Relaxed point defects in LiZnI3 (Cmc21)

Each is one defect in a periodic cell, named by the atoms that it adds and removes. Nearby atoms may have rearranged, and its site needn't be the most stable one. Unless it was free, the lattice is the bulk crystal's, which may come from another functional.

One I vacancy (I29Li10Zn10, charge +1), relaxed in r2SCAN+rVV10:
49
Lattice="8.3906 0 -6.9929 6.2929 11.1356 0 12.5859 0 6.9929" pbc="T T T"
I 10.499 2.489 -5.65
I 14.622 10.017 -5.679
I 12.731 6.222 -5.488
Li 10.702 7.075 -3.788
Li 14.609 7.184 -3.405
Zn 6.303 2.602 -3.114
Zn 10.508 2.601 -3.094
Zn 14.687 2.554 -3.113
I 12.471 8.684 -2.191
I 16.767 8.712 -2.22
I 20.996 8.723 -2.168
I 4.193 1.326 -2.1
I 8.394 1.308 -2.086
I 12.584 1.278 -2.098
I 16.791 1.267 -2.112
I 6.311 4.947 -1.941
I 10.501 4.943 -1.911
I 14.67 4.864 -1.877
I 18.883 4.881 -1.84
Li 8.4 3.733 -0.188
Li 16.769 3.737 -0.103
Li 4.197 3.781 -0.148
Li 12.594 3.822 -0.05
Li 20.987 3.843 -0.049
Zn 25.17 8.536 0.33
Zn 12.585 8.523 0.367
Zn 16.76 8.588 0.374
Zn 20.978 8.574 0.382
I 14.678 2.418 1.345
I 18.882 2.445 1.336
I 6.307 2.479 1.323
I 10.482 2.468 1.337
I 14.658 9.882 1.334
I 10.538 10.026 1.296
Zn 8.388 8.695 1.369
I 18.866 9.843 1.397
I 23.097 9.827 1.384
I 16.678 6.218 1.48
I 12.541 6.255 1.609
I 8.423 6.207 1.66
I 20.985 6.292 1.676
Li 18.668 7.096 3.191
Li 14.694 7.309 3.429
Li 10.57 7.172 3.589
Zn 10.495 2.577 3.893
Zn 14.681 2.637 3.888
I 16.897 8.707 4.777
I 12.611 1.299 4.886
I 14.682 4.957 5.089

One I vacancy (I29Li10Zn10, charge -1), relaxed in r2SCAN+rVV10:
49
Lattice="8.3906 0 -6.9929 6.2929 11.1356 0 12.5859 0 6.9929" pbc="T T T"
I 10.512 2.472 -5.626
I 14.664 9.9 -5.592
I 12.578 6.231 -5.406
Li 10.474 7.236 -3.512
Li 14.634 7.261 -3.536
Zn 14.522 2.545 -3.089
Zn 7.146 2.558 -3.079
Zn 9.566 2.584 -3.111
I 12.586 8.726 -2.153
I 20.987 8.688 -2.162
I 8.404 8.754 -2.151
I 16.74 1.321 -2.087
I 4.437 1.368 -2.128
I 12.391 1.369 -2.121
I 16.762 8.697 -2.142
I 6.316 4.936 -1.869
I 10.449 4.94 -1.889
I 14.677 4.902 -1.899
I 18.886 4.906 -1.925
Li 4.244 3.709 -0.193
Li 12.513 3.715 -0.244
Li 21.011 3.656 -0.091
Li 16.806 3.769 -0.078
Li 8.383 4.083 -0.052
Zn 12.572 8.533 0.403
Zn 16.792 8.54 0.412
Zn 8.382 8.611 0.405
Zn 20.981 8.556 0.402
Zn 25.167 8.55 0.404
I 14.687 2.448 1.338
I 6.338 2.464 1.339
I 10.425 2.458 1.316
I 18.896 2.474 1.35
I 14.681 9.844 1.388
I 10.498 9.871 1.413
I 18.879 9.876 1.372
I 23.073 9.879 1.38
I 12.59 6.205 1.571
I 16.813 6.219 1.595
I 20.983 6.233 1.582
I 8.385 6.301 1.642
Li 14.699 7.241 3.422
Li 10.512 7.288 3.444
Li 18.927 7.224 3.509
Zn 14.88 2.547 3.899
Zn 10.487 2.569 3.882
I 12.644 1.298 4.828
I 16.791 8.689 4.834
I 14.699 4.898 5.068

One Zn vacancy (I30Li10Zn9, charge -2), relaxed in r2SCAN+rVV10:
49
Lattice="8.3906 0 -6.9929 6.2929 11.1356 0 12.5859 0 6.9929" pbc="T T T"
I 10.508 2.381 -5.663
I 14.71 9.794 -5.565
I 12.634 6.185 -5.407
Li 10.363 7.438 -3.909
Li 14.677 7.315 -3.598
Zn 14.708 2.509 -3.088
Zn 6.297 2.615 -3.116
Zn 10.52 2.59 -3.106
I 12.589 1.232 -2.099
I 16.798 1.211 -2.104
I 4.2 1.291 -2.099
I 8.396 1.283 -2.118
I 12.568 8.622 -2.142
I 16.758 8.623 -2.138
I 8.403 8.7 -2.142
I 20.984 8.661 -2.091
I 14.709 4.849 -1.924
I 6.274 4.91 -1.904
I 10.527 4.896 -1.914
I 18.878 4.869 -1.888
Li 12.575 3.839 -0.083
Li 4.182 3.882 -0.093
Li 8.396 3.9 -0.097
Li 16.806 3.892 -0.014
Li 20.972 4 0.126
Zn 8.391 8.53 0.39
Zn 12.588 8.5 0.414
Zn 16.851 8.595 0.445
Zn 25.061 8.579 0.426
I 6.303 2.434 1.339
I 14.686 2.434 1.35
I 18.879 2.392 1.328
I 10.465 2.461 1.349
I 10.488 9.83 1.385
I 14.641 9.837 1.373
I 18.821 9.834 1.463
I 23.113 9.82 1.483
I 8.427 6.202 1.597
I 12.568 6.162 1.57
I 16.698 6.214 1.597
I 20.959 6.151 1.685
Li 18.975 7.451 3.102
Li 10.662 7.444 3.545
Li 14.555 7.485 3.516
Zn 10.492 2.556 3.92
Zn 14.669 2.601 3.91
I 12.599 1.241 4.867
I 16.833 8.627 4.866
I 14.643 4.9 5.105

One Zn vacancy (I30Li10Zn9, charge -1, atomic moments summing to 0.7 μB), relaxed in r2SCAN+rVV10:
49
Lattice="8.3906 0 -6.9929 6.2929 11.1356 0 12.5859 0 6.9929" pbc="T T T"
I 10.495 2.474 -5.673
I 14.768 9.808 -5.572
I 12.626 6.222 -5.412
Li 10.459 7.54 -3.896
Li 14.683 7.306 -3.575
Li 18.95 7.317 -3.403
Zn 6.306 2.597 -3.109
Zn 10.507 2.588 -3.112
Zn 14.698 2.554 -3.114
I 8.42 8.648 -2.162
I 12.595 1.247 -2.124
I 16.761 1.2 -2.125
I 4.223 1.275 -2.093
I 8.403 1.273 -2.125
I 12.595 8.633 -2.097
I 16.751 8.644 -2.083
I 6.321 4.94 -1.982
I 10.486 4.935 -1.99
I 18.822 4.8 -1.949
I 14.681 4.869 -1.903
I 20.98 8.349 -1.639
Li 12.57 3.845 -0.074
Li 4.228 3.887 -0.1
Li 8.383 3.901 -0.13
Li 20.988 3.95 -0.056
Li 16.771 3.889 -0.015
Zn 8.407 8.486 0.393
Zn 12.576 8.47 0.44
Zn 16.8 8.625 0.502
Zn 25.121 8.627 0.464
I 20.957 6.468 1.194
I 6.293 2.448 1.316
I 14.688 2.401 1.31
I 10.455 2.452 1.29
I 18.911 2.509 1.326
I 10.493 9.769 1.474
I 14.579 9.782 1.52
I 18.743 9.92 1.505
I 23.198 9.914 1.529
I 8.406 6.181 1.609
I 16.735 6.23 1.61
I 12.564 6.162 1.661
Li 18.898 7.584 3.129
Li 14.626 7.337 3.557
Zn 10.477 2.48 3.852
Zn 14.692 2.512 3.864
I 12.593 1.243 4.882
I 16.794 8.649 4.897
I 14.711 4.829 5.045

One interstitial I atom (I31Li10Zn10, charge +1), loosely relaxed in r2SCAN+rVV10:
51
Lattice="8.3906 0 -6.9929 6.2929 11.1356 0 12.5859 0 6.9929" pbc="T T T"
I 10.636 2.534 -5.84
I 14.673 9.804 -5.668
I 12.567 6.254 -5.401
Li 10.441 7.324 -3.608
Li 14.673 7.269 -3.585
Zn 5.95 2.86 -3.328
Zn 10.856 2.857 -3.315
I 8.406 1.547 -3.168
Zn 14.71 2.626 -3.053
I 4.246 1.281 -2.159
I 8.4 8.748 -2.18
I 20.975 8.694 -2.15
I 12.569 1.288 -2.123
I 16.784 1.273 -2.144
I 12.547 8.567 -2.128
I 16.819 8.561 -2.124
I 14.655 4.948 -1.87
I 6.341 4.965 -1.908
I 10.483 4.954 -1.89
I 18.864 4.959 -1.895
I 8.396 0.293 -0.697
Li 16.693 3.92 -0.157
Li 20.964 3.915 -0.137
Li 4.257 4.013 -0.13
Li 12.634 3.853 -0.044
Li 8.434 3.954 0.101
Zn 12.472 8.432 0.419
Zn 16.876 8.41 0.421
Zn 8.412 8.576 0.363
Zn 20.983 8.568 0.404
Zn 25.123 8.558 0.374
I 18.754 2.526 1.144
I 14.683 2.39 1.314
I 6.257 2.626 1.392
I 10.563 2.567 1.405
I 10.496 9.883 1.396
I 18.852 9.857 1.398
I 23.065 9.879 1.405
I 20.966 6.234 1.587
I 8.412 6.282 1.603
I 12.591 6.172 1.655
I 16.78 6.153 1.666
I 14.676 9.625 1.686
Li 10.524 7.263 3.436
Li 18.901 7.373 3.417
Li 14.679 7.136 3.587
Zn 14.657 2.523 3.863
Zn 10.507 2.622 3.953
I 16.764 8.687 4.818
I 12.584 1.267 4.918
I 14.685 4.855 5.063

One interstitial I atom (I31Li10Zn10, charge -1), relaxed in r2SCAN+rVV10:
51
Lattice="8.3906 0 -6.9929 6.2929 11.1356 0 12.5859 0 6.9929" pbc="T T T"
I 10.549 2.557 -5.652
I 14.589 10.269 -5.675
I 12.532 6.362 -5.373
Li 14.767 7.15 -3.625
Li 10.509 7.377 -3.358
Zn 14.776 2.55 -3.184
Li 19.012 6.973 -3.219
Zn 10.564 2.534 -3.078
Zn 6.258 2.619 -3.144
I 12.685 1.151 -2.331
I 8.429 9.061 -2.328
I 16.789 1.132 -2.184
I 8.368 1.266 -2.222
I 16.799 8.624 -2.231
I 12.649 8.732 -2.21
I 4.153 1.354 -2.114
I 21.058 8.699 -2.12
I 6.307 4.912 -1.971
I 14.74 4.851 -1.972
I 10.556 4.779 -1.71
I 19.048 5.395 -1.049
Li 4.275 4.022 -0.093
Li 16.831 4.055 -0.06
Li 20.942 3.865 0.086
Li 8.766 3.384 0.169
Zn 8.309 9.116 0.224
Zn 16.757 8.387 0.331
Zn 12.519 8.662 0.343
Zn 21.118 8.302 0.415
Zn 25.228 8.712 0.445
Li 12.136 3.794 0.51
I 10.738 1.387 0.838
I 7.943 6.744 1.022
I 6.341 2.474 1.234
I 18.756 2.416 1.322
I 14.603 2.566 1.317
I 23.045 9.921 1.332
I 10.515 10.054 1.319
I 18.959 9.501 1.367
I 14.678 9.77 1.374
I 12.624 6.375 1.564
I 16.648 6.221 1.783
I 21.221 6.175 1.928
I 9.688 4.359 2.656
Zn 10.419 2.02 3.359
Li 18.971 7.33 3.447
Li 14.707 7.354 3.495
Zn 14.675 2.685 3.872
I 12.507 1.468 4.856
I 16.869 8.716 4.869
I 14.69 4.968 5.141

One interstitial I atom (I31Li10Zn10, charge +2, atomic moments summing to 0.7 μB), loosely relaxed in r2SCAN+rVV10:
51
Lattice="8.3906 0 -6.9929 6.2929 11.1356 0 12.5859 0 6.9929" pbc="T T T"
I 10.639 2.516 -5.822
I 14.656 9.818 -5.668
I 12.575 6.253 -5.4
Li 10.445 7.337 -3.626
Li 14.666 7.279 -3.603
Zn 5.887 2.86 -3.337
Zn 10.913 2.864 -3.32
I 8.408 1.524 -3.135
Zn 14.744 2.589 -3.076
I 4.219 1.275 -2.161
I 8.405 8.745 -2.164
I 12.6 1.285 -2.13
I 16.795 1.258 -2.147
I 12.587 8.639 -2.1
I 16.772 8.671 -2.085
I 20.967 8.685 -2.146
I 6.349 4.944 -1.919
I 14.673 4.923 -1.927
I 10.492 4.951 -1.901
I 18.865 4.954 -1.918
I 8.417 0.303 -0.646
Li 16.696 3.914 -0.165
Li 4.242 4.014 -0.153
Li 12.657 3.86 -0.096
Li 20.973 3.918 -0.132
Li 8.438 4.044 0.092
Zn 12.441 8.412 0.442
Zn 8.409 8.593 0.37
Zn 20.983 8.563 0.412
Zn 25.103 8.552 0.376
Zn 16.913 8.403 0.458
I 18.768 2.517 1.159
I 14.671 2.396 1.306
I 6.287 2.571 1.345
I 10.539 2.551 1.372
I 10.495 9.881 1.421
I 18.861 9.86 1.415
I 23.062 9.868 1.413
I 20.957 6.235 1.588
I 8.398 6.31 1.629
I 16.763 6.149 1.659
I 12.583 6.15 1.651
I 14.671 9.602 1.708
Li 10.522 7.284 3.413
Li 18.903 7.366 3.42
Li 14.673 7.1 3.603
Zn 14.639 2.528 3.854
Zn 10.493 2.61 3.947
I 16.763 8.681 4.827
I 12.572 1.275 4.904
I 14.686 4.843 5.077

One interstitial Zn atom (I30Li10Zn11, charge +2), loosely relaxed in r2SCAN+rVV10:
51
Lattice="8.3906 0 -6.9929 6.2929 11.1356 0 12.5859 0 6.9929" pbc="T T T"
I 10.5 2.399 -5.628
I 14.655 9.843 -5.571
I 12.592 6.18 -5.419
Li 10.48 7.363 -3.652
Li 14.66 7.334 -3.631
Zn 6.109 2.622 -3.116
Zn 10.667 2.637 -3.109
Zn 14.772 2.477 -2.956
I 8.402 1.239 -2.169
I 12.589 8.722 -2.2
I 16.789 8.718 -2.19
I 20.983 8.668 -2.169
I 16.801 1.09 -2.108
I 12.621 1.216 -2.081
I 4.148 1.257 -2.058
I 8.402 8.687 -2.148
I 14.789 4.869 -1.973
I 18.855 4.824 -1.9
I 6.242 4.907 -1.91
I 10.553 4.921 -1.9
Li 4.025 3.949 -0.207
Li 12.774 4.022 -0.199
Li 8.393 4.325 -0.209
Li 16.805 3.902 0.043
Li 20.941 3.872 0.015
Zn 12.38 8.498 0.307
Zn 16.994 8.497 0.316
Zn 21.006 8.54 0.391
Zn 25.159 8.525 0.395
Zn 8.361 8.605 0.396
Zn 8.405 1.113 0.494
I 14.65 2.459 1.329
I 18.878 2.373 1.362
I 6.3 2.452 1.365
I 10.499 2.459 1.373
I 14.688 9.784 1.367
I 23.076 9.835 1.417
I 10.471 9.902 1.401
I 18.914 9.888 1.397
I 20.949 6.226 1.607
I 8.425 6.288 1.639
I 12.617 6.262 1.582
I 16.744 6.28 1.613
Li 18.9 7.359 3.416
Li 10.513 7.304 3.459
Li 14.698 7.172 3.625
Zn 14.622 2.514 3.887
Zn 10.48 2.458 4.06
I 16.782 8.665 4.832
I 12.587 1.149 4.89
I 14.574 4.834 5.092

One interstitial Zn atom (I30Li10Zn11, charge +1, atomic moments summing to 0.6 μB), relaxed in r2SCAN+rVV10:
51
Lattice="8.3906 0 -6.9929 6.2929 11.1356 0 12.5859 0 6.9929" pbc="T T T"
I 10.53 2.431 -5.722
I 14.66 9.844 -5.585
I 12.582 6.218 -5.401
Li 14.66 7.339 -3.587
Li 10.491 7.36 -3.61
Zn 6.197 2.62 -3.193
Zn 10.582 2.639 -3.186
Zn 14.701 2.592 -3.025
I 8.395 1.255 -2.433
I 16.785 1.214 -2.185
I 4.195 1.284 -2.107
I 12.59 1.282 -2.104
I 8.401 8.7 -2.14
I 12.593 8.713 -2.131
I 16.769 8.711 -2.118
I 20.967 8.664 -2.131
I 6.286 4.899 -1.933
I 10.516 4.916 -1.933
I 14.743 4.934 -1.908
I 18.86 4.923 -1.846
Li 4.103 3.934 -0.177
Li 12.714 3.922 -0.153
Li 8.397 4.197 -0.147
Li 16.772 3.871 -0.024
Li 20.961 3.863 -0.022
Zn 12.461 8.431 0.393
Zn 16.881 8.42 0.403
Zn 20.972 8.536 0.417
Zn 25.157 8.539 0.403
Zn 8.377 8.599 0.405
Zn 8.482 1.002 0.471
I 14.683 2.402 1.312
I 18.851 2.41 1.263
I 6.255 2.579 1.367
I 10.577 2.659 1.417
I 18.858 9.836 1.423
I 23.064 9.838 1.411
I 10.493 9.857 1.426
I 12.567 6.16 1.623
I 20.976 6.221 1.62
I 8.392 6.291 1.635
I 14.664 9.525 1.568
I 16.802 6.156 1.656
Li 18.901 7.335 3.432
Li 14.687 7.191 3.536
Li 10.49 7.29 3.476
Zn 14.667 2.547 3.866
Zn 10.512 2.588 4.027
I 12.595 1.229 4.885
I 16.783 8.66 4.852
I 14.623 4.862 5.079

I in place of one Li atom (I31Li9Zn10, charge +2), loosely relaxed in r2SCAN+rVV10:
50
Lattice="8.3906 0 -6.9929 6.2929 11.1356 0 12.5859 0 6.9929" pbc="T T T"
I 10.612 2.291 -5.547
I 14.694 9.84 -5.532
I 12.563 6.268 -5.376
Li 14.68 7.327 -3.587
Li 10.508 7.439 -3.477
Zn 14.672 2.575 -3.145
Zn 6.287 2.496 -2.941
Zn 10.451 2.601 -2.871
I 12.57 1.242 -2.179
I 16.722 1.19 -2.172
I 16.793 8.609 -2.169
I 21.022 8.725 -2.157
I 4.187 1.145 -2.14
I 8.387 1.175 -2.12
I 12.625 8.707 -2.134
I 6.274 4.904 -2.036
I 14.665 4.898 -1.956
I 8.42 8.725 -2.043
I 10.441 4.964 -1.898
I 18.94 4.692 -1.834
Li 16.589 4 -0.106
Li 4.388 4.075 -0.071
I 20.955 3.48 0.027
Li 8.328 3.979 -0.03
Li 12.574 3.963 -0.048
Zn 16.804 8.528 0.38
Zn 12.618 8.553 0.41
Zn 25.166 8.604 0.431
Zn 20.994 8.835 0.398
Zn 8.409 8.536 0.493
I 6.233 2.444 1.284
I 10.445 2.522 1.256
I 14.703 2.458 1.295
I 18.805 9.996 1.302
I 18.715 2.106 1.376
I 10.525 9.857 1.446
I 14.719 9.855 1.389
I 23.16 10.059 1.405
I 16.841 6.215 1.618
I 8.433 6.207 1.68
I 12.619 6.247 1.653
I 21.054 6.627 1.729
Li 10.554 7.579 3.326
Li 14.684 7.57 3.268
Li 18.946 7.533 3.383
Zn 10.476 2.285 3.783
Zn 14.624 2.322 3.845
I 12.553 0.848 4.506
I 16.775 8.605 4.863
I 14.632 4.721 5.151

I in place of one Li atom (I31Li9Zn10, charge -2), loosely relaxed in r2SCAN+rVV10:
50
Lattice="8.3906 0 -6.9929 6.2929 11.1356 0 12.5859 0 6.9929" pbc="T T T"
I 14.561 9.828 -5.631
I 12.476 6.211 -5.527
I 10.527 2 -5.344
Li 14.664 7.237 -3.601
Li 10.392 7.166 -3.498
Zn 14.679 2.557 -2.982
Zn 10.454 2.392 -2.874
Zn 6.187 2.686 -2.925
I 16.75 8.936 -2.43
I 18.407 4.783 -2.161
I 12.558 8.6 -2.184
I 20.98 8.484 -2.09
I 8.37 8.725 -2.109
I 16.701 1.177 -1.987
I 8.284 1.193 -1.929
I 12.663 1.223 -1.881
I 4.088 1.409 -1.9
I 10.683 4.801 -1.878
I 14.589 4.904 -1.849
I 6.896 4.855 -1.648
Li 3.415 3.87 -0.141
Li 12.624 3.714 0.002
Li 16.767 3.791 0.082
Zn 16.807 8.949 0.116
Li 8.427 3.654 0.209
Zn 25.062 8.549 0.299
Zn 12.591 8.477 0.38
Zn 8.363 8.631 0.421
Zn 20.903 8.56 0.491
I 16.876 6.56 0.987
I 18.871 10.055 1.3
I 10.47 2.352 1.391
I 10.558 9.823 1.381
I 14.624 9.906 1.351
I 23.04 9.904 1.385
I 6.203 2.522 1.48
I 18.888 2.593 1.53
I 14.628 2.513 1.568
I 12.624 6.19 1.635
I 8.388 6.304 1.608
I 20.804 6.375 1.852
Li 14.789 7.318 3.311
Li 10.46 7.208 3.471
Li 18.538 6.879 3.576
Zn 10.495 2.389 4.002
I 16.193 5.149 4.129
Zn 14.466 2.886 4.198
I 12.491 0.933 4.735
I 16.764 8.848 4.75
I 13.408 4.35 6.052

I in place of one Li atom (I31Li9Zn10, charge +1, atomic moments summing to 0.7 μB), loosely relaxed in r2SCAN+rVV10:
50
Lattice="8.3906 0 -6.9929 6.2929 11.1356 0 12.5859 0 6.9929" pbc="T T T"
I 14.663 9.884 -5.559
I 10.736 2.28 -5.511
I 12.552 6.258 -5.42
Li 14.661 7.307 -3.588
Li 10.471 7.44 -3.54
Zn 14.696 2.58 -3.128
Zn 6.213 2.523 -2.948
Zn 10.451 2.606 -2.871
I 16.753 1.202 -2.176
I 16.778 8.632 -2.19
I 21.015 8.68 -2.163
I 8.365 1.218 -2.125
I 12.583 1.261 -2.136
I 12.599 8.703 -2.146
I 4.125 1.212 -2.02
I 6.378 4.915 -1.98
I 8.409 8.722 -2.034
I 14.725 4.897 -1.934
I 10.497 4.973 -1.904
I 19.029 4.655 -1.746
Li 4.336 4.07 -0.208
Li 12.576 3.926 -0.059
Li 16.65 3.922 -0.033
Li 8.35 3.985 -0.039
I 21.103 3.46 0.17
Zn 12.612 8.544 0.401
Zn 16.786 8.543 0.356
Zn 25.149 8.601 0.412
Zn 20.952 8.737 0.388
Zn 8.383 8.575 0.498
I 14.632 2.401 1.24
I 6.257 2.483 1.302
I 10.423 2.547 1.279
I 18.793 9.978 1.252
I 14.698 9.847 1.386
I 23.084 9.937 1.415
I 18.458 2.178 1.498
I 10.527 9.838 1.464
I 12.596 6.235 1.616
I 16.842 6.243 1.577
I 8.412 6.239 1.665
I 20.969 6.569 1.753
Li 14.706 7.396 3.331
Li 10.543 7.512 3.349
Li 18.91 7.493 3.419
Zn 10.519 2.348 3.827
Zn 14.639 2.442 3.813
I 12.596 0.908 4.47
I 16.771 8.671 4.847
I 14.865 4.842 4.858

I in place of one Li atom (I31Li9Zn10, charge -1, atomic moments summing to 0.7 μB), loosely relaxed in r2SCAN+rVV10:
50
Lattice="8.3906 0 -6.9929 6.2929 11.1356 0 12.5859 0 6.9929" pbc="T T T"
I 14.598 9.807 -5.584
I 12.51 6.211 -5.515
I 10.428 2.07 -5.353
Li 14.654 7.216 -3.589
Li 10.439 7.177 -3.515
Zn 14.606 2.57 -2.996
Zn 6.248 2.654 -3.016
Zn 10.446 2.425 -2.87
I 16.752 8.825 -2.33
I 12.556 8.612 -2.176
I 18.473 4.79 -2.077
I 20.961 8.518 -2.098
I 8.409 8.746 -2.117
I 16.637 1.182 -2.025
I 8.263 1.218 -1.921
I 12.61 1.214 -1.893
I 4.098 1.444 -1.914
I 10.612 4.822 -1.838
I 6.744 4.922 -1.824
I 14.583 4.896 -1.815
Li 12.568 3.752 0.017
Li 16.753 3.787 0.045
Li 3.693 3.696 0.065
Li 8.401 3.722 0.071
Zn 16.833 8.812 0.215
Zn 25.09 8.562 0.331
Zn 12.549 8.483 0.381
Zn 8.355 8.589 0.428
Zn 20.968 8.571 0.479
I 16.996 6.444 1.196
I 18.895 10.007 1.332
I 10.425 2.361 1.381
I 6.17 2.547 1.445
I 18.868 2.542 1.445
I 10.518 9.828 1.395
I 14.642 9.866 1.352
I 23.071 9.926 1.39
I 14.616 2.519 1.556
I 12.624 6.204 1.645
I 8.38 6.251 1.585
I 20.949 6.332 1.755
Li 14.729 7.549 3.265
Li 10.456 7.194 3.454
Li 18.873 7.255 3.515
Zn 10.393 2.414 3.965
Zn 14.386 2.503 4.14
I 15.923 5.312 4.281
I 12.375 0.915 4.802
I 16.789 8.872 4.782
I 13.526 4.285 5.879

I in place of one Zn atom (I31Li10Zn9, charge +1), loosely relaxed in r2SCAN+rVV10:
50
Lattice="8.3906 0 -6.9929 6.2929 11.1356 0 12.5859 0 6.9929" pbc="T T T"
Zn 12.868 8.698 -6.617
I 10.501 2.438 -5.641
I 14.907 9.921 -5.577
I 12.46 6.434 -5.376
Li 14.684 7.318 -3.487
Li 10.593 7.191 -3.225
Zn 10.469 2.532 -3.088
Zn 14.614 2.633 -3.124
Zn 6.263 2.532 -2.952
I 20.925 8.909 -2.404
I 16.733 1.346 -2.163
I 8.449 8.689 -2.174
I 12.571 1.281 -2.068
I 16.805 8.644 -2.124
I 12.593 8.782 -2.142
I 8.388 1.245 -2.045
I 4.128 1.287 -2.021
I 6.264 4.927 -1.954
I 10.465 4.843 -1.855
I 14.625 4.932 -1.902
I 18.859 4.866 -1.836
Li 21.029 3.641 -0.209
Li 8.337 3.797 -0.08
Li 12.57 3.77 -0.063
Li 16.686 3.839 -0.101
Li 4.171 3.945 -0.047
I 21.751 8.214 0.196
Zn 8.497 8.494 0.385
Zn 12.609 8.506 0.401
Zn 16.831 8.567 0.447
I 23.455 10.411 1.209
I 6.225 2.478 1.322
I 10.445 2.451 1.335
I 18.843 2.303 1.443
I 14.65 2.433 1.362
I 14.642 9.819 1.395
I 10.548 9.799 1.504
I 8.281 6.189 1.57
I 12.507 6.175 1.583
I 16.715 6.176 1.568
I 18.692 9.894 1.569
I 20.779 5.888 1.731
Li 14.682 7.248 3.236
Li 18.779 7.572 3.262
Li 10.304 7.074 3.37
Zn 10.485 2.579 3.868
Zn 14.657 2.607 3.91
I 16.743 8.71 4.846
I 12.567 1.291 4.926
I 14.654 4.952 5.078

I in place of one Zn atom (I31Li10Zn9, charge +3), loosely relaxed in r2SCAN+rVV10:
50
Lattice="8.3906 0 -6.9929 6.2929 11.1356 0 12.5859 0 6.9929" pbc="T T T"
I 10.531 2.441 -5.614
I 14.819 9.908 -5.576
I 12.405 6.463 -5.423
Li 14.645 7.425 -3.63
Zn 14.71 2.721 -3.166
Li 10.569 7.084 -3.212
Zn 10.467 2.541 -3.072
Zn 6.247 2.326 -2.954
I 20.905 8.991 -2.413
I 8.402 8.652 -2.236
I 12.557 8.742 -2.174
I 16.841 8.756 -2.201
I 16.719 1.275 -2.122
I 12.663 1.373 -2.147
I 4.121 1.185 -1.975
I 8.427 1.192 -2.042
I 6.107 4.773 -2.003
I 14.745 5.027 -1.97
I 18.939 4.771 -1.932
I 10.466 4.77 -1.665
Li 8.111 4.05 -0.288
Li 21.141 3.79 -0.168
Li 12.819 3.942 -0.246
Li 16.744 3.972 -0.128
Li 4.178 3.947 0.064
I 21.436 8.26 0.277
Zn 8.411 8.526 0.336
Zn 12.476 8.451 0.348
Zn 16.49 8.618 0.285
Zn 25.339 8.742 0.359
I 23.301 10.445 1.211
I 6.427 2.447 1.292
I 18.516 10.536 1.318
I 10.697 1.703 1.444
I 18.764 2.028 1.438
I 14.718 2.613 1.404
I 10.479 9.8 1.439
I 14.502 9.85 1.391
I 8.282 6.205 1.537
I 12.575 6.165 1.6
I 16.927 6.417 1.551
I 20.874 5.821 1.921
Li 10.361 7.117 3.272
Li 14.714 7.275 3.313
Li 18.814 7.205 3.675
Zn 14.759 2.643 3.972
Zn 10.587 2.325 4.182
I 16.743 8.785 4.808
I 12.733 1.19 5.025
I 14.682 4.985 5.12

I in place of one Zn atom (I31Li10Zn9, charge -1), loosely relaxed in r2SCAN+rVV10:
50
Lattice="8.3906 0 -6.9929 6.2929 11.1356 0 12.5859 0 6.9929" pbc="T T T"
I 10.512 2.394 -5.641
I 14.725 9.815 -5.52
I 12.572 6.208 -5.37
Li 10.47 7.571 -3.709
Li 14.721 7.323 -3.578
Zn 6.274 2.605 -3.082
Zn 10.502 2.631 -3.085
Zn 14.715 2.566 -3.068
I 20.993 9.108 -2.65
I 4.213 1.277 -2.05
I 8.398 1.303 -2.104
I 12.577 1.315 -2.058
I 16.807 1.269 -2.075
I 12.632 8.647 -2.139
I 8.364 8.734 -2.123
I 16.877 8.654 -2.132
I 18.865 4.838 -1.94
I 10.533 4.924 -1.853
I 14.718 4.894 -1.896
I 6.246 4.902 -1.841
I 20.959 7.566 -0.298
Li 12.598 3.807 -0.069
Li 4.176 3.876 -0.057
Li 8.382 3.856 -0.097
Li 20.977 3.847 0.005
Li 16.799 3.874 -0.029
Zn 8.353 8.526 0.407
Zn 12.591 8.531 0.402
Zn 16.91 8.633 0.447
Zn 25.061 8.616 0.537
I 14.697 2.414 1.338
I 10.466 2.471 1.33
I 10.462 9.873 1.295
I 14.672 9.898 1.256
I 6.295 2.438 1.37
I 18.87 2.426 1.351
I 8.418 6.204 1.604
I 12.598 6.193 1.581
I 16.792 6.253 1.596
I 18.691 9.966 1.671
I 23.214 9.953 1.664
I 20.947 5.894 2.097
Li 14.687 7.386 3.325
Li 18.821 7.614 3.333
Li 10.55 7.352 3.363
Zn 10.505 2.525 3.884
Zn 14.699 2.524 3.893
I 12.599 1.266 4.941
I 14.687 4.846 5.04
I 16.695 8.663 4.961

I in place of one Zn atom (I31Li10Zn9, charge -3), relaxed in r2SCAN+rVV10:
50
Lattice="8.3906 0 -6.9929 6.2929 11.1356 0 12.5859 0 6.9929" pbc="T T T"
I 14.613 9.708 -5.551
I 10.482 2.289 -5.517
I 12.494 6.108 -5.335
Li 10.289 7.446 -3.787
Li 14.711 7.229 -3.563
Zn 6.201 2.687 -3.112
Li 19.556 7.703 -3.14
Zn 10.484 2.71 -3.004
Zn 14.643 2.426 -2.931
I 17.018 8.58 -2.312
I 12.494 8.483 -2.238
I 8.261 8.711 -2.189
I 4.182 1.198 -2.111
I 8.311 1.409 -2.097
I 18.708 4.757 -2.148
I 12.479 1.303 -1.892
I 14.64 4.847 -1.853
I 16.784 1.336 -1.765
I 6.002 4.832 -1.676
I 10.589 4.893 -1.592
I 20.564 7.42 -0.587
Li 8.28 3.8 -0.064
Li 16.798 3.828 -0.043
Li 20.632 4.707 -0.028
Zn 18.124 8.115 0.019
Li 4.029 3.738 0.069
Li 12.535 3.888 0.177
Zn 8.289 8.438 0.34
Zn 12.569 8.68 0.363
Zn 24.966 8.493 0.514
I 14.828 9.844 0.685
I 10.315 9.898 1.077
I 10.391 2.367 1.397
I 18.861 2.426 1.351
I 6.255 2.357 1.502
I 14.628 2.49 1.469
I 8.298 6.138 1.53
I 16.859 6.24 1.458
I 23.024 9.795 1.508
I 12.596 6.363 1.699
I 18.607 9.953 1.726
I 20.976 5.561 2.494
Li 14.72 8.196 2.882
Li 18.905 7.38 3.262
I 12.781 9.811 3.787
Zn 10.457 2.357 3.943
Zn 14.597 2.462 4.045
I 16.684 8.489 4.938
I 12.533 1.103 4.977
I 14.557 4.766 5.175
